Relaxed surfaces of NaPbBi7Si6O24 (P3)

Miller indices refer to the conventional cell with roughly a = 9.7 Å, c = 7.1 Å. A slab's termination, or an adsorbate's site, needn't be the most stable one. Unless it was free, the lattice is the bulk crystal's, which may come from another functional.

A (0001) slab (14 Bi, 2 Na, 48 O, 2 Pb and 12 Si atoms), relaxed in r2SCAN with the first 31 atoms held:
78
Lattice="9.6429 0 0 -4.8215 8.351 0 0 0 28.484" pbc="T T F"
O 4.457 0.631 12.688
O 6.868 3.544 12.688
O 3.14 4.175 12.688
Si 5.991 0.079 12.804
Bi -1.198 2.209 12.836
Si 1.894 3.123 12.804
O 0.464 3.909 12.75
Si 6.579 5.149 12.804
O -1.668 5.995 12.75
Bi 3.507 6.209 12.836
O 1.204 6.798 12.75
Bi -2.31 8.284 12.836
O 6.83 0.608 14.091
O 1.933 2.132 14.091
O 5.702 5.611 14.091
Pb 0 5.567 14.393
O -0.892 2.898 15.015
O 2.758 6.129 15.015
O -1.866 7.675 15.015
Bi 7.123 0.041 16.336
Bi 1.295 2.162 16.336
Bi 6.046 6.148 16.336
O 3.695 1.538 16.397
O 6.463 2.431 16.397
Si -1.753 3.22 16.354
O 4.306 4.382 16.397
Si 2.909 5.222 16.354
Si -1.156 8.259 16.354
O 1.617 4.227 16.496
O -1.969 4.837 16.496
O 0.353 7.638 16.496
Pb 0 5.567 7.638
O -0.664 3.141 7.979
O 2.434 6.205 7.979
O -1.769 7.356 7.979
O 3.888 1.371 9.255
O 6.511 2.681 9.255
Si -1.643 3.304 9.255
O 4.065 4.298 9.255
Si 2.782 5.276 9.255
Si -1.139 8.122 9.255
Bi 1.166 2.276 9.45
Bi -3.433 6.203 9.45
Bi 2.267 8.222 9.45
O 1.399 4.408 9.532
O -1.704 4.935 9.532
O 0.304 7.359 9.532
O -0.743 2.555 10.433
O 2.98 6.43 10.433
O -2.237 7.717 10.433
Bi 4.821 2.784 10.639
Na 0 5.567 11.175
O 6.742 0.687 11.439
O 2.045 2.169 11.439
O 5.678 5.495 11.439
O -0.739 2.614 17.474
O 2.927 6.403 17.474
O -2.188 7.684 17.474
Bi 4.821 2.784 17.88
O 6.902 0.692 18.441
O 1.97 2.028 18.441
O 5.593 5.631 18.441
Na 0 5.567 18.876
O 4.524 0.548 19.413
O 6.906 3.644 19.413
O 3.034 4.159 19.413
Bi 2.524 0.04 19.752
Si 6.079 0.129 19.809
Bi 8.346 2.166 19.752
Si 1.894 3.022 19.809
Si 6.491 5.2 19.809
Bi 3.595 6.145 19.752
O 0.439 3.674 19.983
O -1.859 6.133 19.983
O 1.42 6.894 19.983
O 6.792 1.045 20.923
O 2.33 1.947 20.923
O 5.342 5.36 20.923

A (10-10) slab (14 Bi, 2 Na, 48 O, 2 Pb and 12 Si atoms), relaxed in r2SCAN with the first 34 atoms held:
78
Lattice="6.9832 0 0 0 9.6429 0 0 0 30.9657" pbc="T T F"
Na 0.009 0 11.732
Pb 3.361 0 11.732
O 0.509 4.042 11.787
Si 5.321 6.734 12.077
Si 1.771 3.064 12.15
O 5.463 1.969 12.462
O 5.364 5.337 12.917
O 1.655 6.503 13.124
O 5.463 8.026 13.072
O 1.718 9.179 13.39
O 1.655 2.775 13.755
Si 5.321 1.753 14.079
Si 1.771 7.749 14.176
O 3.982 0.892 14.401
Bi 6.773 4.821 14.515
O 6.498 0.766 14.629
O 5.364 3.18 14.868
Bi 1.803 1.198 15.09
Bi 5.303 8.348 15.137
O 0.509 7.574 15.205
O 3.058 7.71 15.167
O 5.364 5.948 15.761
O 0.509 2.848 16.555
O 3.058 2.813 16.691
O 1.655 5.186 16.668
Si 1.771 3.652 17.22
Bi 5.303 2.52 17.259
Si 5.321 5.977 17.391
Bi 1.803 7.131 17.366
O 5.463 4.469 18.012
O 3.982 6.687 17.975
O 6.498 6.948 17.971
O 1.718 3.617 18.852
O 6.498 1.929 19.297
O 5.286 0.286 7.735
O 0.559 7.667 8.224
O 1.805 0.415 8.362
O 3.148 7.694 8.369
Bi 5.372 7.92 8.597
Si 1.817 8.487 8.796
Si 5.315 1.083 9.131
Bi 1.752 2.266 9.138
O 6.519 2.155 9.429
O 4.029 1.978 9.644
O 5.421 9.426 10.168
O 1.723 8.468 10.476
Bi 1.743 6.269 10.995
O 6.504 6.761 10.986
Bi 5.244 3.586 11.072
O 1.634 1.688 11.257
O 3.904 6.939 11.341
O 3.12 3.829 11.738
Bi 1.826 1.412 19.369
Bi 5.187 8.283 19.437
O 3.954 2.115 19.613
O 1.693 6.442 19.765
Pb 3.455 4.793 20.002
O 3.03 8.719 20.002
Na 0.027 4.815 20.06
Si 5.346 1.986 20.446
O 0.47 8.755 20.537
Si 1.833 7.807 20.612
O 5.303 6.687 20.802
O 5.536 3.352 21.336
O 5.37 0.655 21.381
O 1.626 1.639 21.442
O 1.848 4.28 21.814
O 1.958 7.509 22.225
Si 5.411 6.584 22.45
Bi 6.977 9.588 22.549
Si 1.872 2.789 22.599
O 6.645 5.57 22.84
O 4.144 5.668 22.96
O 5.623 8.028 23.107
O 3.291 2.722 23.348
Bi 1.874 5.749 23.347
Bi 5.381 3.591 23.422
O 0.567 2.7 23.556

A (11-20) slab (21 Bi, 3 Na, 72 O, 3 Pb and 18 Si atoms), relaxed in r2SCAN with the first 49 atoms held:
117
Lattice="6.9832 0 0 0 16.7021 0 0 0 30.0013" pbc="T T F"
O 6.498 14.032 11.83
O 5.364 3.969 12.08
O 1.655 7.72 12.231
Bi 6.773 5.567 12.596
Na 0.009 11.135 12.596
Pb 3.361 11.135 12.596
O 5.463 9.064 12.948
O 1.718 12.793 13.06
O 0.509 2.839 13.375
O 3.058 2.74 13.476
Bi 5.303 2.203 13.821
Si 1.771 8.272 13.765
O 1.718 9.904 13.8
Bi 5.303 14.54 13.891
O 5.364 5.92 14.238
O 5.463 12.475 14.213
Si 1.771 3.202 14.353
Si 1.771 13.579 14.49
O 3.058 14.57 14.529
O 1.655 4.807 14.642
O 0.509 7.607 14.569
O 3.058 7.743 14.604
O 0.509 14.608 14.664
Bi 5.303 8.31 14.897
Bi 1.803 0.067 15.108
O 6.498 0.672 15.291
O 5.463 3.514 15.448
O 3.982 10.573 15.354
O 6.498 10.349 15.488
Si 5.321 11.48 15.505
O 3.982 0.676 15.552
O 1.718 2.356 15.749
Si 5.321 5.131 15.664
O 1.655 12.527 15.736
Bi 1.803 10.493 16.103
Bi 1.803 6.142 16.22
Si 5.321 0.092 16.262
O 5.364 15.164 16.291
O 3.982 5.453 16.525
O 6.498 5.681 16.651
O 5.364 12.32 16.902
O 1.655 16.071 17.053
Na 0.009 2.784 17.417
Pb 3.361 2.784 17.417
Bi 6.773 13.918 17.417
O 5.463 0.713 17.77
O 1.718 4.442 17.881
O 0.509 11.19 18.197
O 3.058 11.091 18.297
O 0.219 16.417 7.668
Pb 3.33 2.579 8.096
Na 6.971 3.083 8.167
O 1.907 4.319 8.258
O 3.019 16.349 8.438
O 0.59 11.059 8.576
Si 1.496 0.004 8.689
O 3.276 11.268 8.834
O 1.501 1.677 8.911
Bi 5.474 10.641 9.008
Bi 5.664 16.177 9.151
Bi 5.196 6.349 9.268
O 5.423 4.268 9.373
O 5.46 14.117 9.359
O 0.491 6.297 9.545
Si 1.839 11.589 9.474
Si 1.745 5.242 9.581
O 3.078 6.15 9.828
O 1.613 13.156 9.864
O 0.762 16.18 10.101
O 3.74 2.562 10.345
Bi 1.789 8.553 10.275
O 6.438 9.052 10.44
O 6.325 2.063 10.534
Si 5.198 3.217 10.641
O 3.936 8.98 10.744
O 5.551 11.814 10.737
Si 5.348 13.439 10.833
O 1.356 4.266 10.881
O 1.732 10.699 10.916
Bi 1.509 2.188 11.218
O 5.376 6.838 11.393
Si 5.288 8.502 11.443
Bi 1.734 14.412 11.442
O 4.011 13.771 11.697
Bi 5.044 6.194 18.643
Si 1.886 16.569 18.569
O 1.811 1.525 18.652
Bi 5.221 10.623 18.691
O 5.052 4.146 19.052
Si 1.762 11.605 19.143
O 5.509 14.394 19.115
O 2.898 6.36 19.236
Si 1.824 5.154 19.347
O 1.721 13.229 19.33
O 3.229 16.091 19.295
O 6.9 8.587 19.58
O 0.727 16.008 19.551
Bi 5.292 16.544 19.74
O 0.366 5.757 19.825
O 6.688 2.323 20.101
O 5.436 11.98 20.181
O 4.108 2.073 20.393
Si 5.32 3.158 20.357
O 2.143 4.099 20.557
O 4.57 9.31 20.553
O 1.674 10.876 20.61
Si 5.409 13.536 20.598
Bi 1.821 2.058 20.735
Bi 1.745 8.836 20.755
Si 5.861 8.439 20.879
O 5.283 6.866 21.041
Bi 1.802 14.487 20.981
O 4.058 14.077 21.269
O 6.722 13.95 21.45
O 5.487 4.057 21.711
Bi 6.779 5.662 21.864
O 6.979 8.542 22.087

A (12-30) slab (28 Bi, 4 Na, 96 O, 4 Pb and 24 Si atoms), relaxed in r2SCAN with the first 73 atoms held:
156
Lattice="6.9832 0 0 0 25.5128 0 0 0 29.3208" pbc="T T F"
O 1.655 18.446 11.677
Bi 1.803 12.789 11.799
Bi 5.303 25.457 12.018
O 5.463 19.902 12.127
O 5.364 14.734 12.238
Si 5.321 7.44 12.381
Bi 6.773 16.401 12.442
O 5.463 5.812 12.474
O 3.058 0.094 12.639
Bi 1.803 8.539 12.735
O 5.463 23.49 12.724
O 0.509 0.157 12.764
Bi 1.803 2.363 12.791
O 1.718 20.887 12.805
Si 1.771 24.626 12.788
O 6.498 2.991 12.857
O 1.718 4.732 12.989
O 3.982 3.045 13.112
Si 1.771 19.278 13.079
O 3.982 7.92 13.165
O 6.498 8.167 13.246
O 0.509 13.869 13.723
O 3.058 13.791 13.84
Si 5.321 2.605 13.92
O 5.364 17.058 13.987
O 0.509 18.777 13.994
O 3.058 18.917 14.002
Bi 5.303 19.53 14.183
O 3.982 21.837 14.204
Si 5.321 22.757 14.181
O 1.655 23.828 14.21
O 5.364 1.01 14.256
Bi 5.303 13.329 14.28
O 6.498 21.643 14.378
Na 0.009 5.467 14.546
Pb 3.361 5.467 14.546
Si 1.771 14.411 14.614
O 1.655 16.041 14.595
O 1.718 7.183 14.688
O 1.655 2.045 14.833
Bi 1.803 21.9 14.955
Bi 5.303 9.055 15.174
O 5.463 3.5 15.283
O 5.364 23.846 15.394
Si 5.321 16.552 15.537
Bi 6.773 0 15.598
O 5.463 14.923 15.63
O 3.058 9.205 15.795
O 5.463 7.089 15.88
Si 1.771 8.225 15.944
O 0.509 9.268 15.921
Bi 1.803 11.475 15.948
Bi 1.803 17.65 15.891
O 1.718 4.486 15.961
O 6.498 12.103 16.013
O 1.718 13.844 16.145
Si 1.771 2.877 16.235
O 3.982 12.157 16.268
O 3.982 17.031 16.322
O 6.498 17.279 16.403
O 0.509 22.981 16.879
O 3.058 22.903 16.996
O 5.364 0.657 17.144
Si 5.321 11.717 17.076
O 0.509 2.376 17.15
O 3.058 2.516 17.159
Bi 5.303 3.129 17.339
Si 5.321 6.356 17.337
O 3.982 5.436 17.36
O 1.655 7.427 17.366
O 5.364 10.122 17.413
Bi 5.303 22.441 17.437
O 6.498 5.242 17.534
O 0.514 21.179 7.423
Bi 5.342 21.741 7.396
O 3.19 21.236 7.721
O 5.288 23.894 7.651
Si 1.763 21.733 8.259
O 1.701 23.366 8.387
Pb 3.46 12.881 8.476
O 1.897 14.427 8.47
Na 0.117 13.088 8.714
O 3.381 9.851 8.89
Bi 5.312 16.613 9.083
O 0.482 9.616 9.233
Si 5.338 23.877 9.267
O 1.781 11.874 9.476
O 5.5 14.511 9.548
O 5.48 22.242 9.542
Si 1.958 10.222 9.645
O 0.546 16.515 9.619
O 3.171 16.471 9.563
Bi 1.687 18.898 9.589
Si 1.855 15.536 9.662
O 6.403 19.169 9.658
Bi 1.795 24.871 9.713
O 1.621 21.121 9.827
Bi 5.394 9.848 10.013
O 6.525 24.726 10.011
O 4.031 24.431 10.09
O 3.825 19.456 10.179
O 0.514 4.691 10.642
O 3.226 4.848 10.802
O 5.318 7.975 10.834
O 3.924 12.902 10.81
Si 5.248 19.046 10.757
Si 5.346 13.688 10.972
Bi 5.415 4.203 11.136
O 6.52 12.576 11.092
O 1.646 14.766 11.117
O 5.286 17.387 11.124
O 2.246 10.088 11.244
Pb 3.44 21.744 11.196
Si 1.808 5.317 11.403
Na 0.013 21.86 11.371
O 1.668 6.965 11.467
O 1.683 23.629 11.49
Pb 3.377 14.575 17.615
O 1.693 25.166 17.613
Na 6.95 14.532 17.659
Si 1.787 23.551 17.747
Bi 1.764 5.37 17.906
O 1.603 16.184 17.921
O 1.691 11.02 17.969
Bi 4.947 18.117 18.332
Bi 6.954 9.086 18.395
O 5.442 12.64 18.419
O 5.537 7.511 18.471
Si 5.336 0.128 18.749
O 5.376 23.985 18.737
O 2.812 18.331 18.793
Bi 1.821 1.205 18.963
O 5.064 16.14 19.108
O 4.335 20.886 19.08
O 1.817 13.401 19.199
Si 1.704 17.214 19.168
O 1.835 23.074 19.328
O 3.952 0.677 19.381
Si 1.824 11.737 19.448
O 6.658 0.718 19.478
O 0.315 18.053 19.509
Bi 2.187 21.11 19.835
O 0.467 11.26 20.204
O 3.224 11.444 20.196
O 6.589 14.342 20.41
Bi 5.273 12.319 20.483
Si 5.353 15.432 20.561
O 2 16.375 20.551
O 4.826 18.844 20.644
Si 4.868 20.542 20.62
O 4.124 14.342 20.81
O 6.414 20.739 21.006
Bi 1.775 14.398 21.081
Bi 6.684 18.391 21.524
O 3.588 21.139 21.451
O 5.73 16.458 21.731
